Relaxed structures from a DFT study of the ligand transfer O* + CCl4 → O-CCl3* + Cl*, which hands Cl to a top Hf atom (originally bonded to 6 O) on bare monoclinic HfO2(-111)

They can include metastable forms and reference structures, such as a clean host or a free molecule. Learned potentials proposed many of the starting structures, and made any amorphous part.

A slab (CCl4Hf36O72), relaxed in r2SCAN+rVV10 with the first 36 atoms held:
113
Lattice="11.8704 0 0 -4.9449 11.0328 0 0 0 25" pbc="T T F"
O 7.925 3.174 6
O 2.319 6.852 6
O -3.286 10.529 6
O 10.59 0.415 6.448
O 4.985 4.093 6.448
O -0.62 7.771 6.448
O 4.385 0.5 6.553
O -1.22 4.177 6.553
O 5.045 7.855 6.553
O 8.164 0.628 6.949
Hf 9.442 2.306 6.904
O 2.559 4.306 6.949
Hf 3.837 5.984 6.904
O -3.046 7.983 6.949
Hf -1.768 9.662 6.904
O 1.771 1.988 7.136
O 8.036 5.665 7.136
O 2.431 9.343 7.136
Hf 3.791 2.556 7.16
Hf -1.815 6.234 7.16
Hf 4.451 9.911 7.16
Hf 6.25 0.095 7.445
Hf 0.579 0.316 7.425
Hf 0.645 3.773 7.445
Hf 6.844 3.994 7.425
Hf 6.91 7.45 7.445
Hf 1.239 7.671 7.425
O 5.826 2.099 7.943
O 0.221 5.776 7.943
O 6.486 9.454 7.943
O -0.571 2.208 8.154
O 5.695 5.886 8.154
O 0.089 9.564 8.154
O 8.513 3.061 8.492
O 2.908 6.738 8.492
O -2.697 10.416 8.492
O 3.738 2.899 9.131
O -1.869 6.575 9.128
O 4.398 10.247 9.131
O 6.638 0.181 9.496
O 1.032 3.858 9.498
O 7.296 7.537 9.496
O 0.227 0.263 9.733
O 6.491 3.941 9.733
O 0.886 7.618 9.734
Hf 5.485 2.024 10.031
Hf -0.119 5.703 10.038
Hf 6.147 9.377 10.032
O 4.212 0.432 10.183
O -1.39 4.106 10.193
O 4.872 7.786 10.197
Hf -0.286 2.24 10.272
Hf 5.98 5.919 10.272
Hf 0.373 9.595 10.273
Hf 8.54 3.539 10.498
Hf 2.932 7.21 10.504
Hf -2.67 10.897 10.498
O 9.642 1.669 10.573
O 4.043 5.347 10.581
O -1.565 9.03 10.586
Hf 8.373 0.078 10.739
Hf 2.764 3.76 10.745
Hf -2.834 7.431 10.743
O 1.764 1.842 11.044
O 8.028 5.516 11.044
O 2.424 9.19 11.045
O 7.22 1.918 11.277
O 1.619 5.595 11.28
O -3.989 9.275 11.279
O 4.513 2.879 11.646
O -1.108 6.551 11.636
O 5.178 10.239 11.645
O -0.263 2.711 12.28
O 6.017 6.415 12.277
O 0.412 10.116 12.271
O 8.829 3.563 12.614
O 3.231 7.239 12.63
O -2.383 10.932 12.618
O 8.037 0.006 12.829
O 2.427 3.691 12.84
O -3.169 7.367 12.842
Hf 1.412 1.79 13.345
Hf 7.613 2.006 13.328
Hf 7.677 5.464 13.344
Hf 2.071 9.142 13.329
Hf -3.601 9.371 13.329
Hf 2 5.69 13.351
O 0.86 7.483 13.513
O 0.219 0.12 13.638
Hf 4.471 3.226 13.612
O 6.488 3.794 13.623
Hf -1.15 6.897 13.622
Hf 5.123 10.582 13.614
O 0.069 5.154 13.788
O 6.359 8.839 13.842
O 5.706 1.48 13.86
Hf -1.193 3.477 13.863
Hf 5.087 7.159 13.864
Hf -0.526 10.839 13.863
O 9.47 1.603 14.233
O 3.911 5.269 14.213
O -1.746 8.984 14.244
O 3.272 1.689 14.326
O -2.348 5.348 14.322
O 3.927 9.044 14.323
O 0.331 2.609 14.771
O 6.6 6.284 14.773
O 0.978 9.936 14.766
Cl 2.039 5.824 16.273
Cl -0.434 7.42 16.399
Cl -0.434 4.629 17.235
C 0.493 6.112 17.182
Cl 0.923 6.633 18.807

A slab (CCl4Hf36O72), relaxed in r2SCAN+rVV10 with the first 36 atoms held:
113
Lattice="11.8704 0 0 -4.9449 11.0328 0 0 0 25" pbc="T T F"
O 7.925 3.174 6
O 2.319 6.852 6
O -3.286 10.529 6
O 10.59 0.415 6.448
O 4.985 4.093 6.448
O -0.62 7.771 6.448
O 4.385 0.5 6.553
O -1.22 4.177 6.553
O 5.045 7.855 6.553
O 8.164 0.628 6.949
Hf 9.442 2.306 6.904
O 2.559 4.306 6.949
Hf 3.837 5.984 6.904
O -3.046 7.983 6.949
Hf -1.768 9.662 6.904
O 1.771 1.988 7.136
O 8.036 5.665 7.136
O 2.431 9.343 7.136
Hf 3.791 2.556 7.16
Hf -1.815 6.234 7.16
Hf 4.451 9.911 7.16
Hf 6.25 0.095 7.445
Hf 0.579 0.316 7.425
Hf 0.645 3.773 7.445
Hf 6.844 3.994 7.425
Hf 6.91 7.45 7.445
Hf 1.239 7.671 7.425
O 5.826 2.099 7.943
O 0.221 5.776 7.943
O 6.486 9.454 7.943
O -0.571 2.208 8.154
O 5.695 5.886 8.154
O 0.089 9.564 8.154
O 8.513 3.061 8.492
O 2.908 6.738 8.492
O -2.697 10.416 8.492
O 3.734 2.885 9.13
O -1.87 6.562 9.131
O 4.394 10.244 9.131
O 6.637 0.182 9.5
O 1.028 3.859 9.497
O 7.295 7.534 9.497
O 0.224 0.262 9.733
O 6.491 3.938 9.732
O 0.885 7.615 9.731
Hf 5.488 2.023 10.034
Hf -0.12 5.699 10.033
Hf 6.146 9.378 10.029
O 4.22 0.428 10.218
O -1.392 4.106 10.21
O 4.877 7.783 10.208
Hf -0.287 2.239 10.279
Hf 5.977 5.913 10.274
Hf 0.373 9.589 10.274
Hf 8.538 3.533 10.504
Hf 2.933 7.214 10.499
Hf -2.672 10.891 10.498
O 9.643 1.67 10.579
O 4.033 5.349 10.567
O -1.573 9.022 10.561
Hf 8.369 0.076 10.747
Hf 2.764 3.755 10.741
Hf -2.839 7.43 10.74
O 1.764 1.835 11.041
O 8.025 5.511 11.042
O 2.423 9.19 11.042
O 7.225 1.921 11.287
O 1.614 5.596 11.281
O -3.99 9.273 11.275
O 4.517 2.907 11.63
O -1.083 6.572 11.643
O 5.174 10.238 11.637
O -0.25 2.721 12.286
O 5.993 6.362 12.291
O 0.377 10.004 12.291
O 8.805 3.576 12.641
O 3.21 7.246 12.622
O -2.386 10.919 12.617
O 2.429 3.676 12.832
O -3.183 7.35 12.825
O 3.065 11.016 12.833
Hf 7.614 1.992 13.348
Hf 7.667 5.45 13.35
Hf 2.001 5.68 13.335
Hf -3.602 9.35 13.328
Hf 1.405 1.779 13.352
Hf 2.07 9.13 13.354
Hf 4.459 3.209 13.603
Hf -1.141 6.902 13.614
Hf 5.13 10.562 13.603
O 0.23 0.098 13.653
O 5.659 1.447 13.711
O 6.48 3.768 13.682
O 0.883 7.464 13.685
O 0.084 5.146 13.821
O 6.358 8.807 13.82
Hf -1.19 3.464 13.881
Hf 5.071 7.136 13.878
Hf -0.544 10.822 13.853
O 9.558 1.554 14.089
O 3.86 5.279 14.231
O -1.745 8.947 14.232
O 3.265 1.679 14.336
O -2.34 5.385 14.331
O 3.926 9.028 14.335
O 0.334 2.602 14.783
O 6.591 6.271 14.783
O 0.995 9.995 14.785
Cl 7.413 0.936 16.235
Cl 8.883 3.475 16.432
Cl 10.17 0.96 17.165
C 8.648 1.843 17.164
Cl 8.07 2.062 18.813

A slab (CCl4Hf36O72), relaxed in r2SCAN+rVV10 with the first 36 atoms held:
113
Lattice="11.8704 0 0 -4.9449 11.0328 0 0 0 25" pbc="T T F"
O 7.925 3.174 6
O 2.319 6.852 6
O -3.286 10.529 6
O 10.59 0.415 6.448
O 4.985 4.093 6.448
O -0.62 7.771 6.448
O 4.385 0.5 6.553
O -1.22 4.177 6.553
O 5.045 7.855 6.553
O 8.164 0.628 6.949
Hf 9.442 2.306 6.904
O 2.559 4.306 6.949
Hf 3.837 5.984 6.904
O -3.046 7.983 6.949
Hf -1.768 9.662 6.904
O 1.771 1.988 7.136
O 8.036 5.665 7.136
O 2.431 9.343 7.136
Hf 3.791 2.556 7.16
Hf -1.815 6.234 7.16
Hf 4.451 9.911 7.16
Hf 6.25 0.095 7.445
Hf 0.579 0.316 7.425
Hf 0.645 3.773 7.445
Hf 6.844 3.994 7.425
Hf 6.91 7.45 7.445
Hf 1.239 7.671 7.425
O 5.826 2.099 7.943
O 0.221 5.776 7.943
O 6.486 9.454 7.943
O -0.571 2.208 8.154
O 5.695 5.886 8.154
O 0.089 9.564 8.154
O 8.513 3.061 8.492
O 2.908 6.738 8.492
O -2.697 10.416 8.492
O 3.739 2.896 9.128
O -1.868 6.571 9.13
O 4.397 10.25 9.13
O 6.638 0.183 9.497
O 1.03 3.861 9.497
O 7.298 7.537 9.496
O 0.224 0.265 9.733
O 6.491 3.94 9.736
O 0.886 7.619 9.732
Hf 5.488 2.023 10.032
Hf -0.119 5.702 10.032
Hf 6.146 9.38 10.031
O 4.214 0.429 10.187
O -1.392 4.108 10.199
O 4.873 7.786 10.187
Hf -0.289 2.243 10.282
Hf 5.979 5.918 10.273
Hf 0.373 9.596 10.274
Hf 8.54 3.536 10.505
Hf 2.935 7.218 10.5
Hf -2.671 10.896 10.497
O 9.642 1.671 10.58
O 4.042 5.347 10.585
O -1.565 9.027 10.579
Hf 8.371 0.078 10.743
Hf 2.766 3.756 10.736
Hf -2.838 7.436 10.738
O 1.762 1.84 11.037
O 8.029 5.515 11.043
O 2.421 9.193 11.042
O 7.222 1.919 11.284
O 1.616 5.599 11.277
O -3.989 9.278 11.274
O 4.503 2.865 11.638
O -1.087 6.564 11.641
O 5.173 10.235 11.642
O -0.261 2.722 12.291
O 6.016 6.43 12.273
O 0.405 10.093 12.281
O 8.834 3.572 12.635
O 3.223 7.249 12.62
O -2.38 10.927 12.615
O 8.025 0.004 12.829
O 2.428 3.685 12.825
O -3.175 7.367 12.824
Hf 1.418 1.781 13.332
Hf 7.618 2.006 13.338
Hf 7.679 5.468 13.332
Hf 2.006 5.684 13.328
Hf 2.074 9.144 13.347
Hf -3.597 9.365 13.327
O 6.462 3.806 13.547
O 0.223 0.114 13.625
Hf 4.461 3.23 13.602
Hf -1.139 6.909 13.609
O 0.88 7.473 13.626
Hf 5.128 10.581 13.61
O 0.094 5.156 13.85
O 6.366 8.832 13.85
O 5.71 1.492 13.877
Hf -1.186 3.479 13.899
Hf 5.082 7.157 13.866
Hf -0.522 10.837 13.874
O 9.502 1.573 14.191
O 3.869 5.279 14.222
O -1.734 8.964 14.227
O 3.274 1.683 14.317
O -2.337 5.383 14.307
O 3.931 9.041 14.324
O 0.367 2.601 14.775
O 6.592 6.27 14.768
O 0.991 9.958 14.775
Cl 7.545 3.442 16.436
Cl -1.436 3.345 16.787
C 8.895 3.931 17.498
Cl 8.919 5.681 17.638
Cl 8.692 3.188 19.084

A slab (CCl4Hf36O72), relaxed in r2SCAN+rVV10 with the first 36 atoms held:
113
Lattice="11.8704 0 0 -4.9449 11.0328 0 0 0 25" pbc="T T F"
O 7.925 3.174 6
O 2.319 6.852 6
O -3.286 10.529 6
O 10.59 0.415 6.448
O 4.985 4.093 6.448
O -0.62 7.771 6.448
O 4.385 0.5 6.553
O -1.22 4.177 6.553
O 5.045 7.855 6.553
O 8.164 0.628 6.949
Hf 9.442 2.306 6.904
O 2.559 4.306 6.949
Hf 3.837 5.984 6.904
O -3.046 7.983 6.949
Hf -1.768 9.662 6.904
O 1.771 1.988 7.136
O 8.036 5.665 7.136
O 2.431 9.343 7.136
Hf 3.791 2.556 7.16
Hf -1.815 6.234 7.16
Hf 4.451 9.911 7.16
Hf 6.25 0.095 7.445
Hf 0.579 0.316 7.425
Hf 0.645 3.773 7.445
Hf 6.844 3.994 7.425
Hf 6.91 7.45 7.445
Hf 1.239 7.671 7.425
O 5.826 2.099 7.943
O 0.221 5.776 7.943
O 6.486 9.454 7.943
O -0.571 2.208 8.154
O 5.695 5.886 8.154
O 0.089 9.564 8.154
O 8.513 3.061 8.492
O 2.908 6.738 8.492
O -2.697 10.416 8.492
O 3.737 2.91 9.118
O -1.868 6.559 9.13
O 4.396 10.268 9.135
O 6.644 0.172 9.498
O 1.026 3.858 9.502
O 7.298 7.542 9.493
O 0.23 0.274 9.734
O 6.483 3.942 9.73
O 0.897 7.626 9.733
Hf 5.501 2.019 10.038
Hf -0.116 5.702 10.035
Hf 6.136 9.389 10.029
O 4.222 0.42 10.171
O -1.386 4.106 10.249
O 4.866 7.793 10.168
Hf -0.303 2.255 10.308
Hf 5.991 5.925 10.277
Hf 0.382 9.598 10.273
Hf 8.511 3.522 10.503
Hf 2.935 7.228 10.506
Hf -2.659 10.868 10.455
O 9.649 1.678 10.577
O 4.056 5.357 10.61
O -1.567 9.025 10.555
Hf 2.777 3.784 10.716
Hf -2.845 7.431 10.738
Hf 8.363 0.101 10.775
O 1.775 1.828 11.031
O 8.039 5.51 11.032
O 2.435 9.205 11.063
O 7.23 1.919 11.272
O 1.62 5.605 11.286
O -3.984 9.286 11.273
O 4.431 2.811 11.6
O -1.069 6.603 11.626
O 5.187 10.252 11.649
O 6.064 6.548 12.241
O 0.404 10.057 12.289
O -0.222 2.667 12.371
O 8.875 3.56 12.633
O 3.198 7.257 12.624
O -2.35 10.937 12.572
O 2.426 3.671 12.825
O -3.168 7.371 12.819
O 8.034 0.039 12.877
Hf 1.558 1.684 13.152
O 6.4 3.854 13.159
Hf 7.643 5.472 13.341
Hf -3.579 9.358 13.326
Hf 2.002 5.666 13.36
Hf 2.095 9.14 13.351
Hf 7.617 2.039 13.461
Hf 4.484 3.257 13.549
Hf -1.124 6.911 13.59
Hf 5.173 10.595 13.612
O 0.301 0.149 13.665
O 0.057 5.086 13.744
O 0.899 7.445 13.708
O 5.687 1.516 13.812
Hf 5.08 7.184 13.836
Hf -1.342 3.517 13.856
O 6.41 8.857 13.887
Hf -0.491 10.838 13.882
O 9.696 1.548 14.106
O 3.951 5.297 14.113
O -1.718 8.981 14.207
O 3.264 1.667 14.293
O -2.332 5.414 14.256
O 3.956 9.045 14.304
O 6.555 6.253 14.754
O 1.019 9.981 14.778
O 0.522 2.609 14.881
Cl 7.794 3.152 15.683
C 0.714 3.033 16.075
Cl 1.99 4.393 16.154
Cl -0.883 3.773 16.643
Cl 1.226 1.798 17.245

A slab (CCl4Hf36O72), relaxed in r2SCAN+rVV10 with the first 36 atoms held:
113
Lattice="11.8704 0 0 -4.9449 11.0328 0 0 0 25" pbc="T T F"
O 7.925 3.174 6
O 2.319 6.852 6
O -3.286 10.529 6
O 10.59 0.415 6.448
O 4.985 4.093 6.448
O -0.62 7.771 6.448
O 4.385 0.5 6.553
O -1.22 4.177 6.553
O 5.045 7.855 6.553
O 8.164 0.628 6.949
Hf 9.442 2.306 6.904
O 2.559 4.306 6.949
Hf 3.837 5.984 6.904
O -3.046 7.983 6.949
Hf -1.768 9.662 6.904
O 1.771 1.988 7.136
O 8.036 5.665 7.136
O 2.431 9.343 7.136
Hf 3.791 2.556 7.16
Hf -1.815 6.234 7.16
Hf 4.451 9.911 7.16
Hf 6.25 0.095 7.445
Hf 0.579 0.316 7.425
Hf 0.645 3.773 7.445
Hf 6.844 3.994 7.425
Hf 6.91 7.45 7.445
Hf 1.239 7.671 7.425
O 5.826 2.099 7.943
O 0.221 5.776 7.943
O 6.486 9.454 7.943
O -0.571 2.208 8.154
O 5.695 5.886 8.154
O 0.089 9.564 8.154
O 8.513 3.061 8.492
O 2.908 6.738 8.492
O -2.697 10.416 8.492
O 3.737 2.91 9.118
O -1.868 6.559 9.13
O 4.396 10.268 9.135
O 6.644 0.172 9.498
O 1.026 3.858 9.502
O 7.298 7.542 9.493
O 0.23 0.274 9.733
O 6.483 3.942 9.73
O 0.897 7.625 9.733
Hf 5.5 2.019 10.038
Hf -0.116 5.702 10.035
Hf 6.136 9.389 10.029
O 4.222 0.42 10.17
O -1.386 4.106 10.249
O 4.866 7.793 10.168
Hf -0.303 2.255 10.308
Hf 5.991 5.925 10.277
Hf 0.382 9.598 10.273
Hf 8.511 3.522 10.503
Hf 2.935 7.228 10.506
Hf -2.659 10.868 10.455
O 9.648 1.677 10.577
O 4.056 5.357 10.61
O -1.567 9.025 10.555
Hf 2.777 3.784 10.716
Hf -2.845 7.431 10.738
Hf 8.363 0.101 10.775
O 1.775 1.828 11.031
O 8.039 5.51 11.032
O 2.435 9.205 11.063
O 7.23 1.92 11.272
O 1.62 5.605 11.286
O -3.984 9.286 11.273
O 4.431 2.811 11.6
O -1.069 6.603 11.626
O 5.187 10.252 11.649
O 6.064 6.548 12.241
O 0.404 10.057 12.289
O -0.222 2.667 12.372
O 8.875 3.561 12.633
O 3.198 7.257 12.624
O -2.35 10.937 12.572
O 2.426 3.671 12.825
O -3.168 7.371 12.819
O 8.034 0.039 12.877
Hf 1.558 1.684 13.152
O 6.401 3.854 13.158
Hf 7.643 5.472 13.342
Hf -3.579 9.359 13.326
Hf 2.002 5.666 13.36
Hf 2.095 9.14 13.351
Hf 7.617 2.039 13.461
Hf 4.484 3.258 13.549
Hf -1.124 6.912 13.59
Hf 5.173 10.595 13.611
O 0.301 0.149 13.665
O 0.057 5.086 13.744
O 0.899 7.445 13.708
O 5.688 1.516 13.813
Hf 5.08 7.184 13.835
Hf -1.342 3.517 13.856
O 6.41 8.857 13.887
Hf -0.491 10.838 13.882
O 9.696 1.548 14.105
O 3.952 5.297 14.112
O -1.718 8.982 14.207
O 3.264 1.667 14.293
O -2.332 5.415 14.256
O 3.957 9.045 14.304
O 6.555 6.253 14.754
O 1.019 9.981 14.778
O 0.522 2.609 14.881
Cl 7.796 3.155 15.681
C 0.715 3.034 16.074
Cl 1.991 4.396 16.152
Cl -0.882 3.773 16.643
Cl 1.229 1.8 17.245

A slab (CCl4Hf36O72), relaxed in r2SCAN+rVV10 with the first 36 atoms held:
113
Lattice="11.8704 0 0 -4.9449 11.0328 0 0 0 25" pbc="T T F"
O 7.925 3.174 6
O 2.319 6.852 6
O -3.286 10.529 6
O 10.59 0.415 6.448
O 4.985 4.093 6.448
O -0.62 7.771 6.448
O 4.385 0.5 6.553
O -1.22 4.177 6.553
O 5.045 7.855 6.553
O 8.164 0.628 6.949
Hf 9.442 2.306 6.904
O 2.559 4.306 6.949
Hf 3.837 5.984 6.904
O -3.046 7.983 6.949
Hf -1.768 9.662 6.904
O 1.771 1.988 7.136
O 8.036 5.665 7.136
O 2.431 9.343 7.136
Hf 3.791 2.556 7.16
Hf -1.815 6.234 7.16
Hf 4.451 9.911 7.16
Hf 6.25 0.095 7.445
Hf 0.579 0.316 7.425
Hf 0.645 3.773 7.445
Hf 6.844 3.994 7.425
Hf 6.91 7.45 7.445
Hf 1.239 7.671 7.425
O 5.826 2.099 7.943
O 0.221 5.776 7.943
O 6.486 9.454 7.943
O -0.571 2.208 8.154
O 5.695 5.886 8.154
O 0.089 9.564 8.154
O 8.513 3.061 8.492
O 2.908 6.738 8.492
O -2.697 10.416 8.492
O 3.737 2.892 9.131
O -1.867 6.577 9.131
O 4.396 10.252 9.128
O 6.637 0.182 9.496
O 1.033 3.858 9.496
O 7.297 7.536 9.497
O 0.226 0.263 9.734
O 6.492 3.941 9.734
O 0.886 7.619 9.733
Hf 5.487 2.022 10.032
Hf -0.12 5.702 10.031
Hf 6.146 9.381 10.038
O 4.213 0.431 10.197
O -1.393 4.11 10.184
O 4.875 7.783 10.193
Hf -0.287 2.24 10.273
Hf 5.979 5.918 10.272
Hf 0.375 9.597 10.272
Hf 8.54 3.542 10.498
Hf 2.935 7.217 10.498
Hf -2.673 10.888 10.504
O 9.646 1.674 10.586
O 4.037 5.346 10.573
O -1.563 9.025 10.581
Hf 8.376 0.076 10.743
Hf 2.767 3.756 10.739
Hf -2.841 7.437 10.745
O 1.764 1.835 11.046
O 8.03 5.52 11.044
O 2.423 9.194 11.044
O 7.222 1.92 11.279
O 1.614 5.595 11.277
O -3.987 9.273 11.28
O 4.517 2.884 11.645
O -1.092 6.556 11.646
O 5.158 10.229 11.636
O -0.248 2.761 12.271
O 6.002 6.389 12.28
O 0.412 10.093 12.277
O 8.827 3.577 12.618
O 3.224 7.241 12.613
O -2.373 10.917 12.631
O 8.041 0.011 12.841
O 2.432 3.684 12.829
O -3.178 7.369 12.84
Hf 1.411 1.786 13.329
Hf 7.609 2.016 13.329
Hf 7.678 5.468 13.345
Hf 2.008 5.684 13.328
Hf 2.072 9.141 13.344
Hf -3.606 9.367 13.351
O 0.2 0.128 13.513
Hf 4.463 3.227 13.614
O 6.484 3.799 13.637
Hf -1.134 6.903 13.613
O 0.883 7.471 13.624
Hf 5.115 10.575 13.622
O 5.699 1.484 13.842
O 6.335 8.832 13.789
Hf -1.186 3.484 13.863
O 0.101 5.157 13.86
Hf 5.073 7.154 13.863
Hf -0.518 10.837 13.864
O 9.464 1.628 14.244
O 3.865 5.281 14.234
O -1.694 8.946 14.214
O 3.268 1.689 14.323
O -2.334 5.367 14.327
O 3.917 9.025 14.322
O 0.318 2.581 14.766
O 6.596 6.287 14.771
O 0.995 9.962 14.773
Cl -3.565 9.502 16.273
Cl 10.777 0.065 16.398
Cl 5.833 8.308 17.237
C 6.76 9.792 17.182
Cl 7.191 10.314 18.806

A slab (CCl4Hf36O72), relaxed in r2SCAN+rVV10 with the first 36 atoms held:
113
Lattice="11.8704 0 0 -4.9449 11.0328 0 0 0 25" pbc="T T F"
O 7.925 3.174 6
O 2.319 6.852 6
O -3.286 10.529 6
O 10.59 0.415 6.448
O 4.985 4.093 6.448
O -0.62 7.771 6.448
O 4.385 0.5 6.553
O -1.22 4.177 6.553
O 5.045 7.855 6.553
O 8.164 0.628 6.949
Hf 9.442 2.306 6.904
O 2.559 4.306 6.949
Hf 3.837 5.984 6.904
O -3.046 7.983 6.949
Hf -1.768 9.662 6.904
O 1.771 1.988 7.136
O 8.036 5.665 7.136
O 2.431 9.343 7.136
Hf 3.791 2.556 7.16
Hf -1.815 6.234 7.16
Hf 4.451 9.911 7.16
Hf 6.25 0.095 7.445
Hf 0.579 0.316 7.425
Hf 0.645 3.773 7.445
Hf 6.844 3.994 7.425
Hf 6.91 7.45 7.445
Hf 1.239 7.671 7.425
O 5.826 2.099 7.943
O 0.221 5.776 7.943
O 6.486 9.454 7.943
O -0.571 2.208 8.154
O 5.695 5.886 8.154
O 0.089 9.564 8.154
O 8.513 3.061 8.492
O 2.908 6.738 8.492
O -2.697 10.416 8.492
O 3.734 2.885 9.13
O -1.87 6.562 9.131
O 4.394 10.244 9.131
O 6.637 0.182 9.5
O 1.028 3.859 9.497
O 7.295 7.534 9.497
O 0.224 0.262 9.733
O 6.491 3.938 9.732
O 0.885 7.615 9.731
Hf 5.488 2.023 10.034
Hf -0.12 5.699 10.033
Hf 6.146 9.378 10.029
O 4.22 0.428 10.218
O -1.392 4.106 10.21
O 4.877 7.783 10.208
Hf -0.287 2.239 10.279
Hf 5.977 5.913 10.274
Hf 0.373 9.588 10.274
Hf 8.538 3.533 10.504
Hf 2.933 7.214 10.499
Hf -2.672 10.891 10.498
O 9.643 1.669 10.579
O 4.033 5.349 10.567
O -1.574 9.022 10.561
Hf 8.369 0.076 10.747
Hf 2.764 3.755 10.74
Hf -2.839 7.43 10.74
O 1.764 1.835 11.041
O 8.025 5.511 11.043
O 2.423 9.191 11.042
O 7.225 1.921 11.288
O 1.614 5.596 11.281
O -3.99 9.273 11.275
O 4.517 2.908 11.63
O -1.083 6.572 11.643
O 5.174 10.238 11.637
O -0.25 2.721 12.286
O 5.993 6.362 12.292
O 0.377 10.004 12.291
O 8.805 3.576 12.641
O 3.21 7.246 12.622
O -2.386 10.919 12.618
O 2.429 3.675 12.832
O -3.183 7.35 12.825
O 3.065 11.015 12.833
Hf 7.614 1.992 13.348
Hf 2.001 5.679 13.335
Hf -3.603 9.35 13.328
Hf 1.405 1.779 13.352
Hf 7.667 5.45 13.35
Hf 2.07 9.13 13.355
Hf 4.459 3.209 13.603
Hf -1.141 6.902 13.614
Hf 5.129 10.562 13.603
O 0.23 0.098 13.653
O 5.659 1.447 13.71
O 6.48 3.768 13.683
O 0.883 7.463 13.686
O 0.084 5.145 13.821
O 6.358 8.807 13.82
Hf -1.19 3.463 13.881
Hf 5.071 7.136 13.878
Hf -0.544 10.822 13.853
O 9.558 1.554 14.09
O 3.86 5.279 14.231
O -1.745 8.947 14.232
O 3.265 1.679 14.336
O -2.34 5.385 14.332
O 3.926 9.028 14.335
O 0.335 2.602 14.783
O 6.591 6.271 14.783
O 0.995 9.996 14.785
Cl 7.411 0.941 16.234
Cl 8.884 3.478 16.431
Cl 10.167 0.962 17.168
C 8.646 1.847 17.165
Cl 8.065 2.068 18.813

A slab (CCl4Hf36O72), relaxed in r2SCAN+rVV10 with the first 36 atoms held:
113
Lattice="11.8704 0 0 -4.9449 11.0328 0 0 0 25" pbc="T T F"
O 7.925 3.174 6
O 2.319 6.852 6
O -3.286 10.529 6
O 10.59 0.415 6.448
O 4.985 4.093 6.448
O -0.62 7.771 6.448
O 4.385 0.5 6.553
O -1.22 4.177 6.553
O 5.045 7.855 6.553
O 8.164 0.628 6.949
Hf 9.442 2.306 6.904
O 2.559 4.306 6.949
Hf 3.837 5.984 6.904
O -3.046 7.983 6.949
Hf -1.768 9.662 6.904
O 1.771 1.988 7.136
O 8.036 5.665 7.136
O 2.431 9.343 7.136
Hf 3.791 2.556 7.16
Hf -1.815 6.234 7.16
Hf 4.451 9.911 7.16
Hf 6.25 0.095 7.445
Hf 0.579 0.316 7.425
Hf 0.645 3.773 7.445
Hf 6.844 3.994 7.425
Hf 6.91 7.45 7.445
Hf 1.239 7.671 7.425
O 5.826 2.099 7.943
O 0.221 5.776 7.943
O 6.486 9.454 7.943
O -0.571 2.208 8.154
O 5.695 5.886 8.154
O 0.089 9.564 8.154
O 8.513 3.061 8.492
O 2.908 6.738 8.492
O -2.697 10.416 8.492
O 3.739 2.896 9.128
O -1.868 6.57 9.13
O 4.397 10.25 9.13
O 6.638 0.183 9.497
O 1.03 3.86 9.497
O 7.298 7.536 9.496
O 0.224 0.265 9.734
O 6.491 3.939 9.736
O 0.886 7.619 9.732
Hf 5.488 2.023 10.032
Hf -0.119 5.702 10.032
Hf 6.146 9.38 10.03
O 4.214 0.429 10.187
O -1.392 4.108 10.2
O 4.873 7.786 10.188
Hf -0.289 2.243 10.282
Hf 5.979 5.918 10.273
Hf 0.373 9.596 10.274
Hf 8.539 3.536 10.505
Hf 2.935 7.218 10.5
Hf -2.671 10.896 10.497
O 9.642 1.67 10.579
O 4.042 5.347 10.584
O -1.566 9.027 10.578
Hf 8.37 0.078 10.742
Hf 2.766 3.756 10.736
Hf -2.838 7.436 10.738
O 1.762 1.84 11.038
O 8.03 5.514 11.044
O 2.421 9.193 11.042
O 7.222 1.919 11.285
O 1.616 5.598 11.277
O -3.989 9.278 11.274
O 4.505 2.867 11.639
O -1.087 6.565 11.641
O 5.173 10.235 11.641
O -0.262 2.72 12.292
O 6.014 6.426 12.273
O 0.404 10.091 12.281
O 8.834 3.571 12.636
O 3.222 7.248 12.619
O -2.381 10.927 12.615
O 8.025 0.003 12.83
O 2.429 3.684 12.825
O -3.175 7.367 12.824
Hf 1.418 1.781 13.333
Hf 7.618 2.005 13.338
Hf 7.679 5.467 13.333
Hf 2.006 5.683 13.328
Hf 2.074 9.142 13.346
Hf -3.598 9.364 13.326
O 0.222 0.114 13.628
Hf 4.461 3.228 13.603
O 6.464 3.804 13.56
Hf -1.139 6.909 13.609
O 0.88 7.471 13.626
Hf 5.127 10.58 13.609
O 0.094 5.155 13.848
O 6.364 8.831 13.848
O 5.709 1.489 13.875
Hf -1.186 3.48 13.9
Hf 5.081 7.157 13.866
Hf -0.523 10.835 13.873
O 9.499 1.573 14.195
O 3.87 5.278 14.223
O -1.735 8.963 14.226
O 3.275 1.682 14.318
O -2.336 5.384 14.305
O 3.931 9.04 14.324
O 0.367 2.601 14.775
O 6.593 6.274 14.768
O 0.99 9.955 14.774
Cl 7.578 3.537 16.453
Cl -1.405 3.397 16.792
C 8.938 4.012 17.505
Cl 8.993 5.763 17.632
Cl 8.732 3.286 19.099
